Relaxed structures from a DFT study of GaMe3 adsorbed on hydroxylated α-Al2O3(0001), with 15.3 bridging OH per nm²

They can include metastable forms and reference structures, such as a clean host or a free molecule. Learned potentials proposed many of the starting structures, and made any amorphous part.

A slab (Al49C3GaH30O84), relaxed in r2SCAN+rVV10 with the first 35 atoms held:
167
Lattice="12.5758 0 0 -6.2879 10.891 0 0 0 28" pbc="T T F"
Al 0.001 0 5
Al 8.085 1.556 5
Al 3.594 3.112 5
Al -0.897 4.668 5
Al 7.187 6.224 5
Al 2.696 7.78 5
Al -1.796 9.335 5
O 11.002 0.59 5.137
O 1.299 1.069 5.137
O 3.871 1.453 5.137
O 6.511 2.146 5.137
O 9.383 2.625 5.137
O -0.621 3.009 5.137
O 2.019 3.702 5.137
O 4.892 4.181 5.137
O 7.464 4.565 5.137
O -2.472 5.258 5.137
O 0.401 5.737 5.137
O 2.972 6.121 5.137
O 5.612 6.814 5.137
O -4.091 7.293 5.137
O -1.519 7.677 5.137
O 1.121 8.369 5.137
O 3.994 8.848 5.137
O 6.565 9.233 5.137
O -3.37 9.925 5.137
O -0.498 10.404 5.137
O 2.074 10.789 5.137
Al 5.391 1.038 6.002
Al 0.899 2.594 6.002
Al 8.984 4.149 6.002
Al 4.492 5.705 6.002
Al 0.001 7.261 6.002
Al -4.49 8.817 6.002
Al 3.594 10.373 6.002
Al 2.696 0.52 6.282
Al 10.78 2.075 6.28
Al 6.288 3.63 6.282
Al 1.797 5.186 6.282
Al -2.693 6.743 6.281
Al 5.39 8.299 6.281
Al 0.898 9.854 6.28
O 4.275 0.065 7.28
O 6.788 0.56 7.278
O 9.597 0.933 7.279
O -0.216 1.621 7.278
O 2.298 2.114 7.278
O 5.107 2.49 7.279
O 7.869 3.178 7.28
O 10.382 3.67 7.277
O 0.616 4.044 7.279
O 3.379 4.733 7.28
O 5.89 5.231 7.283
O 8.701 5.603 7.281
O -1.113 6.288 7.279
O 1.399 6.782 7.275
O 4.212 7.157 7.283
O 6.97 7.843 7.282
O -3.094 8.336 7.28
O -0.284 8.712 7.278
O 2.477 9.401 7.277
O 4.993 9.894 7.278
O -4.777 10.265 7.282
Al 7.191 6.223 8.147
Al 2.692 7.778 8.148
Al -0.001 0.001 8.151
Al 8.084 1.555 8.152
Al 3.595 3.111 8.154
Al -0.895 4.665 8.152
Al -1.795 9.334 8.153
Al 5.387 1.037 8.613
Al 0.898 2.592 8.613
Al 8.985 4.147 8.611
Al 4.49 5.708 8.616
Al -0.003 7.259 8.612
Al -4.492 8.819 8.611
Al 3.587 10.378 8.607
O 8.359 0.121 9.463
O 11.188 0.474 9.464
O 1.112 0.956 9.46
O 3.87 1.678 9.464
O 6.694 2.034 9.467
O 9.199 2.519 9.466
O -0.62 3.229 9.464
O 2.205 3.588 9.468
O 4.708 4.08 9.47
O 7.456 4.785 9.454
O -2.281 5.144 9.459
O 0.217 5.63 9.466
O 2.967 6.343 9.456
O 5.809 6.713 9.49
O 8.291 7.194 9.482
O -1.522 7.898 9.464
O 1.302 8.256 9.466
O 3.798 8.746 9.453
O 6.56 9.434 9.476
O -3.182 9.811 9.463
O -0.683 10.298 9.466
Al 2.7 0.516 10.39
Al 10.785 2.07 10.391
Al 6.288 3.625 10.391
Al 1.8 5.183 10.39
Al -2.683 6.736 10.39
Al 5.358 8.306 10.372
Al 0.898 9.852 10.389
Al 12.562 0.017 10.723
Al 8.064 1.574 10.723
Al 3.57 3.128 10.728
Al -0.915 4.684 10.723
Al 7.185 6.218 10.712
Al 2.667 7.797 10.718
Al -1.818 9.353 10.726
O 8.728 5.747 11.527
O 4.228 7.329 11.525
O -4.757 10.423 11.535
O 6.936 0.444 11.608
O 9.604 1.097 11.571
O -0.422 1.532 11.629
O 2.44 1.997 11.602
O 5.115 2.661 11.57
O 7.663 3.099 11.624
O -2.042 3.552 11.608
H 8.419 3.711 11.64
O 0.625 4.21 11.569
O 3.174 4.653 11.627
O 6.052 5.122 11.621
H 3.927 5.267 11.642
O -1.316 6.207 11.626
O 1.555 6.666 11.613
O -2.953 8.222 11.606
H 7.578 8.378 11.642
O -0.277 8.875 11.567
O 2.272 9.319 11.622
O 5.142 9.769 11.586
H 3.021 9.939 11.64
O -2.219 10.873 11.627
H 4.824 0.595 11.657
H 0.334 2.143 11.66
H -0.564 6.822 11.655
O 6.833 7.745 11.749
H 7.316 0.164 12.444
H 2.786 1.71 12.45
H -1.663 3.282 12.447
H 9.765 1.363 12.476
H 5.28 2.9 12.482
H 0.791 4.461 12.477
H 6.436 4.83 12.452
H 8.888 5.909 12.457
H 1.937 6.394 12.451
H 4.375 7.488 12.46
H -2.605 7.939 12.455
H -0.109 9.115 12.478
H 5.39 9.576 12.492
H -4.596 10.576 12.466
Ga 6.745 7.624 13.858
H 4.514 6.215 14.046
H 7.83 5.199 14.117
H -5.875 10.277 14.096
H -4.213 9.644 14.161
H -3.496 6.447 14.279
H 4.115 7.937 14.257
C 4.884 7.173 14.421
C -5.254 9.441 14.431
C 8.023 6.22 14.461
H 4.967 7.075 15.508
H -5.299 9.449 15.525
H 7.915 6.196 15.551

A slab (Al49C3GaH30O84), relaxed in r2SCAN+rVV10 with the first 35 atoms held:
167
Lattice="12.5758 0 0 -6.2879 10.891 0 0 0 28" pbc="T T F"
Al 0.001 0 5
Al 8.085 1.556 5
Al 3.594 3.112 5
Al -0.897 4.668 5
Al 7.187 6.224 5
Al 2.696 7.78 5
Al -1.796 9.335 5
O 11.002 0.59 5.137
O 1.299 1.069 5.137
O 3.871 1.453 5.137
O 6.511 2.146 5.137
O 9.383 2.625 5.137
O -0.621 3.009 5.137
O 2.019 3.702 5.137
O 4.892 4.181 5.137
O 7.464 4.565 5.137
O -2.472 5.258 5.137
O 0.401 5.737 5.137
O 2.972 6.121 5.137
O 5.612 6.814 5.137
O -4.091 7.293 5.137
O -1.519 7.677 5.137
O 1.121 8.369 5.137
O 3.994 8.848 5.137
O 6.565 9.233 5.137
O -3.37 9.925 5.137
O -0.498 10.404 5.137
O 2.074 10.789 5.137
Al 5.391 1.038 6.002
Al 0.899 2.594 6.002
Al 8.984 4.149 6.002
Al 4.492 5.705 6.002
Al 0.001 7.261 6.002
Al -4.49 8.817 6.002
Al 3.594 10.373 6.002
Al 2.695 0.518 6.282
Al 10.78 2.074 6.281
Al 6.29 3.631 6.28
Al 1.797 5.187 6.281
Al -2.695 6.743 6.28
Al 5.391 8.299 6.282
Al 0.899 9.855 6.28
O 4.276 0.067 7.28
O 6.789 0.559 7.278
O 9.598 0.932 7.279
O -0.216 1.623 7.28
O 2.297 2.12 7.284
O 5.108 2.491 7.279
O 7.869 3.175 7.28
O 10.383 3.67 7.278
O 0.617 4.044 7.282
O 3.377 4.732 7.282
O 5.888 5.224 7.28
O 8.699 5.6 7.277
O -1.115 6.289 7.277
O 1.4 6.781 7.279
O 4.205 7.154 7.28
O 6.97 7.844 7.279
O -3.093 8.338 7.277
O -0.285 8.712 7.277
O 2.48 9.401 7.278
O 4.992 9.894 7.279
O -4.775 10.268 7.277
Al 3.599 3.112 8.147
Al -0.9 4.667 8.148
Al 7.188 6.221 8.149
Al 2.694 7.78 8.149
Al 0.002 0 8.153
Al 8.087 1.553 8.153
Al -1.797 9.334 8.152
Al 5.391 1.036 8.611
Al 0.898 2.596 8.616
Al 8.979 4.147 8.612
Al 4.492 5.706 8.611
Al -0.006 7.267 8.608
Al -4.495 8.816 8.612
Al 3.592 10.372 8.613
O 8.361 0.118 9.464
O 11.185 0.476 9.469
O 1.111 0.961 9.46
O 3.867 1.677 9.454
O 6.696 2.033 9.466
O 9.199 2.518 9.467
O -0.619 3.232 9.469
O 2.207 3.61 9.491
O 4.694 4.078 9.484
O 7.46 4.786 9.458
O -2.291 5.143 9.466
O 0.203 5.631 9.453
O 2.974 6.326 9.477
O 5.797 6.705 9.459
O 8.299 7.185 9.464
O -1.522 7.899 9.463
O 1.309 8.259 9.455
O 3.808 8.737 9.465
O 6.563 9.454 9.464
O -3.187 9.811 9.464
O -0.684 10.298 9.465
Al 2.693 0.511 10.387
Al 10.781 2.07 10.392
Al 6.297 3.625 10.395
Al 1.764 5.199 10.374
Al -2.695 6.74 10.39
Al 5.394 8.293 10.391
Al 0.9 9.85 10.388
Al 12.553 0.016 10.726
Al 8.065 1.574 10.725
Al 3.583 3.107 10.713
Al -0.927 4.683 10.719
Al 7.167 6.24 10.717
Al 2.679 7.799 10.718
Al -1.819 9.355 10.724
O 6.939 0.44 11.607
O 9.606 1.097 11.57
O -0.42 1.54 11.627
O 2.426 2.005 11.556
H 0.338 2.149 11.647
O 5.116 2.643 11.565
O 7.658 3.093 11.628
O -2.041 3.553 11.614
O 0.626 4.235 11.586
O 6.019 5.114 11.562
H 3.988 5.259 11.642
O 8.704 5.762 11.563
O -1.32 6.208 11.623
O 1.538 6.665 11.551
H -0.574 6.833 11.631
O 4.213 7.314 11.57
O 6.762 7.757 11.627
O -2.947 8.222 11.605
O -0.278 8.876 11.567
O 2.271 9.313 11.628
O 5.139 9.773 11.608
O -4.77 10.434 11.569
O -2.227 10.875 11.622
H 4.807 0.606 11.656
H 8.401 3.718 11.666
O 3.232 4.639 11.75
H 7.515 8.371 11.656
H 3.022 9.929 11.658
H 7.319 0.163 12.444
H -1.651 3.272 12.445
H -2.573 7.946 12.445
H 5.519 9.496 12.445
H 9.771 1.35 12.478
H 2.693 1.784 12.45
H 5.304 2.84 12.484
H 0.71 4.566 12.483
H 6.275 4.898 12.461
H 8.861 5.996 12.478
H 1.751 6.475 12.469
H 4.361 7.565 12.481
H -0.112 9.127 12.475
H -4.586 10.67 12.478
Ga 3.126 4.552 13.858
H 5.328 5.989 14.002
H 1.611 2.414 14.08
H 0.727 5.792 14.143
H 3.327 1.945 14.218
H 5.706 4.277 14.286
H 2.051 6.955 14.296
C 2.594 2.729 14.439
C 4.955 5.061 14.442
C 1.771 5.908 14.452
H 2.533 2.777 15.532
H 4.907 5.214 15.525
H 1.772 5.761 15.538

A slab (Al49C3GaH30O84), relaxed in r2SCAN+rVV10 with the first 35 atoms held:
167
Lattice="12.5758 0 0 -6.2879 10.891 0 0 0 28" pbc="T T F"
Al 0.001 0 5
Al 8.085 1.556 5
Al 3.594 3.112 5
Al -0.897 4.668 5
Al 7.187 6.224 5
Al 2.696 7.78 5
Al -1.796 9.335 5
O 11.002 0.59 5.137
O 1.299 1.069 5.137
O 3.871 1.453 5.137
O 6.511 2.146 5.137
O 9.383 2.625 5.137
O -0.621 3.009 5.137
O 2.019 3.702 5.137
O 4.892 4.181 5.137
O 7.464 4.565 5.137
O -2.472 5.258 5.137
O 0.401 5.737 5.137
O 2.972 6.121 5.137
O 5.612 6.814 5.137
O -4.091 7.293 5.137
O -1.519 7.677 5.137
O 1.121 8.369 5.137
O 3.994 8.848 5.137
O 6.565 9.233 5.137
O -3.37 9.925 5.137
O -0.498 10.404 5.137
O 2.074 10.789 5.137
Al 5.391 1.038 6.002
Al 0.899 2.594 6.002
Al 8.984 4.149 6.002
Al 4.492 5.705 6.002
Al 0.001 7.261 6.002
Al -4.49 8.817 6.002
Al 3.594 10.373 6.002
Al 2.696 0.519 6.282
Al 10.781 2.074 6.28
Al 6.288 3.631 6.281
Al 1.797 5.187 6.28
Al -2.694 6.743 6.282
Al 5.391 8.299 6.281
Al 0.898 9.853 6.282
O 4.276 0.067 7.281
O 6.788 0.564 7.284
O 9.6 0.935 7.28
O -0.215 1.62 7.28
O 2.298 2.114 7.278
O 5.109 2.489 7.282
O 7.869 3.176 7.283
O 10.379 3.668 7.28
O 0.614 4.044 7.277
O 3.376 4.734 7.277
O 5.892 5.225 7.278
O 8.696 5.598 7.28
O -1.114 6.288 7.279
O 1.399 6.782 7.277
O 4.207 7.156 7.278
O 6.971 7.845 7.278
O -3.092 8.338 7.279
O -0.284 8.712 7.278
O 2.479 9.402 7.28
O 4.992 9.894 7.278
O -4.774 10.267 7.279
Al 8.09 1.556 8.148
Al 3.592 3.111 8.148
Al -0.896 4.666 8.149
Al 7.186 6.224 8.149
Al 2.694 7.778 8.152
Al -1.794 9.335 8.153
Al -6.285 10.888 8.153
Al 5.389 1.04 8.617
Al 0.895 2.591 8.612
Al 8.983 4.15 8.611
Al 4.486 5.711 8.608
Al -0.003 7.26 8.612
Al -4.492 8.816 8.613
Al 3.594 10.371 8.611
O 8.358 0.121 9.455
O 11.187 0.477 9.466
O 1.115 0.962 9.467
O 3.872 1.677 9.469
O 6.699 2.054 9.491
O 9.185 2.522 9.484
O -0.624 3.23 9.458
O 2.2 3.587 9.466
O 4.695 4.075 9.453
O 7.465 4.77 9.477
O -2.287 5.149 9.459
O 0.215 5.629 9.464
O 2.969 6.343 9.463
O 5.801 6.703 9.456
O 8.3 7.181 9.465
O -1.521 7.898 9.464
O 1.304 8.256 9.464
O 3.807 8.742 9.465
O 6.565 9.454 9.464
O -3.187 9.811 9.469
O -0.686 10.296 9.46
Al 2.697 0.514 10.393
Al 10.789 2.07 10.395
Al 6.256 3.643 10.374
Al 1.796 5.184 10.39
Al -2.69 6.737 10.391
Al 5.392 8.294 10.388
Al 0.896 9.846 10.388
Al 12.557 0.018 10.725
Al 8.075 1.551 10.713
Al 3.565 3.128 10.72
Al -0.917 4.685 10.717
Al 7.17 6.244 10.719
Al 2.672 7.799 10.724
Al -1.819 9.351 10.726
O 6.917 0.449 11.557
H 4.829 0.593 11.647
O 9.608 1.087 11.565
O -0.426 1.537 11.628
O 2.45 1.997 11.614
O 5.118 2.679 11.586
O 10.511 3.558 11.562
H 8.48 3.704 11.641
O 0.62 4.206 11.564
O 3.172 4.652 11.623
O 6.03 5.109 11.551
H 3.917 5.277 11.632
O 8.704 5.758 11.57
O -1.323 6.201 11.627
O 1.544 6.666 11.605
O 4.214 7.32 11.567
O 6.762 7.757 11.629
O -2.946 8.217 11.608
O -0.278 8.878 11.569
O 2.265 9.319 11.622
O 5.142 9.775 11.607
O -4.766 10.432 11.57
O -2.217 10.875 11.628
H 0.317 2.162 11.666
H -0.569 6.815 11.656
H 7.514 8.373 11.658
H 3.011 9.941 11.656
O 7.724 3.083 11.75
H 2.84 1.716 12.445
H 1.918 6.39 12.445
H -2.566 7.94 12.445
H 5.523 9.499 12.444
H 7.186 0.228 12.451
H 9.796 1.282 12.484
H 5.203 3.009 12.483
H -1.81 3.343 12.462
H 0.776 4.441 12.478
H 6.243 4.919 12.47
H 8.853 6.01 12.481
H 4.378 7.573 12.476
H -0.094 9.114 12.479
H -4.602 10.686 12.478
Ga 7.622 2.997 13.858
H 9.814 4.455 13.991
H 6.134 0.842 14.099
H 5.208 4.212 14.138
H 7.858 0.391 14.205
H 10.202 2.75 14.296
H 6.521 5.386 14.303
C 7.12 1.166 14.442
C 9.445 3.53 14.441
C 6.25 4.335 14.453
H 7.078 1.21 15.536
H 9.393 3.694 15.522
H 6.248 4.182 15.538

A slab (Al49C3GaH30O84), relaxed in r2SCAN+rVV10 with the first 35 atoms held:
167
Lattice="12.5758 0 0 -6.2879 10.891 0 0 0 28" pbc="T T F"
Al 0.001 0 5
Al 8.085 1.556 5
Al 3.594 3.112 5
Al -0.897 4.668 5
Al 7.187 6.224 5
Al 2.696 7.78 5
Al -1.796 9.335 5
O 11.002 0.59 5.137
O 1.299 1.069 5.137
O 3.871 1.453 5.137
O 6.511 2.146 5.137
O 9.383 2.625 5.137
O -0.621 3.009 5.137
O 2.019 3.702 5.137
O 4.892 4.181 5.137
O 7.464 4.565 5.137
O -2.472 5.258 5.137
O 0.401 5.737 5.137
O 2.972 6.121 5.137
O 5.612 6.814 5.137
O -4.091 7.293 5.137
O -1.519 7.677 5.137
O 1.121 8.369 5.137
O 3.994 8.848 5.137
O 6.565 9.233 5.137
O -3.37 9.925 5.137
O -0.498 10.404 5.137
O 2.074 10.789 5.137
Al 5.391 1.038 6.002
Al 0.899 2.594 6.002
Al 8.984 4.149 6.002
Al 4.492 5.705 6.002
Al 0.001 7.261 6.002
Al -4.49 8.817 6.002
Al 3.594 10.373 6.002
Al 2.695 0.52 6.28
Al 10.779 2.075 6.28
Al 6.289 3.632 6.282
Al 1.798 5.187 6.28
Al -2.695 6.742 6.282
Al 5.39 8.298 6.282
Al 0.9 9.854 6.28
O 4.275 0.064 7.283
O 6.787 0.556 7.28
O 9.596 0.932 7.277
O -0.218 1.622 7.276
O 2.298 2.115 7.278
O 5.103 2.486 7.282
O 7.868 3.177 7.28
O 10.382 3.671 7.277
O 0.614 4.045 7.278
O 3.377 4.733 7.279
O 5.891 5.226 7.279
O 8.7 5.601 7.279
O -1.114 6.29 7.28
O 1.399 6.782 7.277
O 4.209 7.155 7.279
O 6.972 7.845 7.28
O -3.093 8.342 7.283
O -0.282 8.715 7.281
O 2.479 9.399 7.28
O 4.992 9.894 7.275
O -4.771 10.268 7.282
Al -1.792 9.335 8.147
Al 6.285 10.89 8.146
Al 8.086 1.554 8.151
Al 3.591 3.113 8.151
Al -0.899 4.667 8.152
Al 7.188 6.223 8.154
Al 2.698 7.776 8.152
Al 5.388 1.04 8.612
Al 0.892 2.599 8.607
Al 8.98 4.149 8.613
Al 4.491 5.703 8.613
Al 0.001 7.259 8.611
Al -4.493 8.819 8.616
Al 3.59 10.37 8.611
O 8.36 0.118 9.462
O 11.182 0.476 9.464
O 1.101 0.966 9.45
O 3.864 1.655 9.476
O 6.698 2.031 9.462
O 9.197 2.518 9.464
O -0.624 3.233 9.462
O 2.206 3.587 9.463
O 4.704 4.068 9.461
O 7.463 4.788 9.464
O -2.288 5.146 9.466
O 0.216 5.63 9.466
O 2.972 6.34 9.464
O 5.798 6.699 9.468
O 8.3 7.19 9.469
O -1.524 7.899 9.456
O 1.309 8.256 9.463
O 3.809 8.741 9.466
O 6.56 9.454 9.457
O -3.176 9.826 9.489
O -0.693 10.307 9.486
Al 2.66 0.526 10.371
Al 10.779 2.072 10.388
Al 6.292 3.627 10.389
Al 1.801 5.181 10.39
Al -2.695 6.737 10.392
Al 5.393 8.294 10.39
Al 0.91 9.849 10.39
Al 12.547 0.016 10.716
Al 8.065 1.574 10.722
Al 3.58 3.128 10.725
Al -0.92 4.686 10.722
Al 7.164 6.24 10.73
Al 2.677 7.795 10.724
Al -1.803 9.331 10.712
O 5.123 2.641 11.536
O -0.261 8.868 11.543
O -4.76 10.439 11.534
O 6.935 0.44 11.604
O 9.604 1.097 11.566
O -0.422 1.54 11.619
O 2.443 1.992 11.577
H 0.323 2.164 11.631
O 7.662 3.092 11.626
O -2.047 3.554 11.606
O 0.62 4.209 11.572
O 3.171 4.643 11.629
O 6.033 5.107 11.603
O 8.707 5.771 11.57
O -1.322 6.208 11.623
O 1.551 6.663 11.609
O 4.217 7.321 11.568
O 6.764 7.765 11.628
O -2.936 8.231 11.609
O 2.277 9.318 11.626
O 5.143 9.778 11.609
H 4.867 0.605 11.651
H 8.415 3.706 11.657
H 3.927 5.254 11.66
H -0.569 6.822 11.651
H 7.517 8.379 11.652
H 3.031 9.932 11.652
O -2.162 10.858 11.751
H 7.301 0.157 12.446
H -1.669 3.278 12.444
H 6.382 4.818 12.449
H 1.936 6.387 12.444
H -2.555 7.961 12.45
H 5.522 9.51 12.449
H 9.771 1.34 12.476
H 2.638 1.796 12.495
H 5.302 2.784 12.466
H 0.774 4.483 12.476
H 8.88 6.009 12.481
H 4.387 7.568 12.476
H -0.113 9.063 12.467
H -4.629 10.658 12.46
H 6.024 1.555 13.906
Ga -2.308 10.777 13.857
H 1.468 0.936 14.046
H -0.701 8.623 14.192
H 4.503 2.404 14.269
H -4.817 10.075 14.321
C 2.064 0.099 14.424
C 5.055 1.467 14.402
H -2.409 8.221 14.392
C -1.666 9.014 14.522
H 2.164 0.273 15.501
H 5.246 1.376 15.475
H -1.574 9.156 15.605

A slab (Al49C3GaH30O84), relaxed in r2SCAN+rVV10 with the first 35 atoms held:
167
Lattice="12.5758 0 0 -6.2879 10.891 0 0 0 28" pbc="T T F"
Al 0.001 0 5
Al 8.085 1.556 5
Al 3.594 3.112 5
Al -0.897 4.668 5
Al 7.187 6.224 5
Al 2.696 7.78 5
Al -1.796 9.335 5
O 11.002 0.59 5.137
O 1.299 1.069 5.137
O 3.871 1.453 5.137
O 6.511 2.146 5.137
O 9.383 2.625 5.137
O -0.621 3.009 5.137
O 2.019 3.702 5.137
O 4.892 4.181 5.137
O 7.464 4.565 5.137
O -2.472 5.258 5.137
O 0.401 5.737 5.137
O 2.972 6.121 5.137
O 5.612 6.814 5.137
O -4.091 7.293 5.137
O -1.519 7.677 5.137
O 1.121 8.369 5.137
O 3.994 8.848 5.137
O 6.565 9.233 5.137
O -3.37 9.925 5.137
O -0.498 10.404 5.137
O 2.074 10.789 5.137
Al 5.391 1.038 6.002
Al 0.899 2.594 6.002
Al 8.984 4.149 6.002
Al 4.492 5.705 6.002
Al 0.001 7.261 6.002
Al -4.49 8.817 6.002
Al 3.594 10.373 6.002
Al 2.695 0.521 6.28
Al 10.779 2.075 6.28
Al 6.289 3.631 6.283
Al 1.798 5.188 6.282
Al -2.694 6.741 6.279
Al 5.389 8.298 6.281
Al 0.9 9.854 6.28
O 4.273 0.067 7.286
O 6.788 0.558 7.276
O 9.598 0.933 7.278
O -0.214 1.621 7.278
O 2.3 2.118 7.283
O 5.101 2.486 7.288
O 7.868 3.177 7.278
O 10.382 3.671 7.274
O 0.618 4.045 7.281
O 3.374 4.734 7.285
O 5.889 5.226 7.278
O 8.699 5.601 7.277
O -1.114 6.29 7.278
O 1.4 6.784 7.277
O 4.209 7.157 7.279
O 6.971 7.844 7.281
O -3.092 8.337 7.274
O -0.282 8.712 7.277
O 2.48 9.401 7.28
O 4.993 9.893 7.276
O -4.774 10.27 7.28
Al -0.899 4.668 8.149
Al -1.791 9.328 8.144
Al 6.286 10.889 8.147
Al 8.085 1.555 8.15
Al 3.592 3.119 8.165
Al 7.188 6.218 8.154
Al 2.699 7.779 8.154
Al 5.388 1.041 8.613
Al 0.895 2.605 8.609
Al 8.981 4.151 8.611
Al 4.491 5.709 8.616
Al 0.003 7.26 8.612
Al -4.499 8.805 8.604
Al 3.591 10.374 8.613
O 8.36 0.122 9.462
O 11.192 0.479 9.463
O 1.121 0.981 9.466
O 3.85 1.673 9.493
O 6.697 2.035 9.46
O 9.197 2.519 9.46
O -0.629 3.231 9.452
O 2.207 3.576 9.494
O 4.704 4.075 9.465
O 7.463 4.791 9.46
O -2.286 5.146 9.463
O 0.217 5.63 9.459
O 2.971 6.349 9.462
O 5.799 6.707 9.469
O 8.303 7.185 9.465
O -1.518 7.898 9.462
O 1.308 8.26 9.466
O 3.812 8.748 9.47
O 6.571 9.464 9.462
O -3.183 9.797 9.453
O -0.686 10.298 9.465
Al 2.691 0.477 10.314
Al 10.775 2.075 10.382
Al 6.298 3.636 10.39
Al 1.8 5.191 10.39
Al -2.689 6.736 10.39
Al 5.397 8.305 10.396
Al 0.905 9.854 10.387
Al -0.015 0.032 10.722
Al 8.062 1.58 10.721
Al -0.913 4.684 10.718
Al 7.169 6.248 10.728
Al 2.676 7.802 10.728
Al -1.811 9.341 10.718
Al 3.584 3.148 10.76
O 5.147 2.666 11.539
O 0.636 4.189 11.533
O -4.737 10.495 11.544
O 4.092 0.012 11.596
O 6.926 0.451 11.598
H 4.896 0.565 11.569
O 9.603 1.097 11.561
O -0.427 1.554 11.615
H 0.281 2.216 11.639
O 7.673 3.103 11.619
O -2.047 3.559 11.6
H 8.429 3.713 11.645
O 3.176 4.682 11.621
O 6.04 5.121 11.603
O 8.713 5.771 11.563
O -1.315 6.204 11.621
O 1.536 6.673 11.599
O 4.219 7.335 11.571
O 6.772 7.774 11.625
O -2.945 8.23 11.604
O -0.275 8.885 11.566
O 2.27 9.325 11.627
O 5.162 9.791 11.616
H 3.926 5.299 11.651
H -0.557 6.812 11.652
H 7.532 8.378 11.657
H 3.018 9.945 11.656
O 2.581 2.046 11.89
H 3.246 1.409 12.224
H 7.282 0.184 12.448
H -1.686 3.291 12.448
H 1.882 6.386 12.448
H 9.778 1.336 12.471
H 5.301 2.825 12.471
H 0.797 4.371 12.461
H 6.384 4.833 12.451
H 8.888 5.986 12.479
H 4.385 7.57 12.483
H -2.586 7.958 12.451
H -0.093 9.096 12.481
H 5.546 9.515 12.453
H -4.611 10.776 12.453
H 0.478 0.5 14.042
Ga 2.244 2.421 14.026
H 4.797 1.873 14.214
H 4.526 3.641 14.159
H 0.026 3.873 14.221
H 1.459 4.935 14.186
H -4.187 10.695 14.328
C 1.45 0.665 14.515
C 4.142 2.688 14.538
C 1.079 3.958 14.501
H 1.278 0.681 15.596
H 4.212 2.73 15.629
H 1.1 3.973 15.596

The free adsorbate (C3GaH9), relaxed in r2SCAN+rVV10:
13
C3GaH9
Ga -0.003 0.002 -0.055
C 1.328 -1.436 0.008
H 2.264 -1.151 -0.473
H 0.962 -2.359 -0.444
H 1.56 -1.658 1.054
C -1.914 -0.433 -0.056
H -2.12 -1.371 -0.574
H -2.52 0.358 -0.499
H -2.25 -0.558 0.978
C 0.584 1.872 -0.01
H -0.141 2.544 -0.471
H 0.697 2.183 1.033
H 1.552 2.009 -0.493
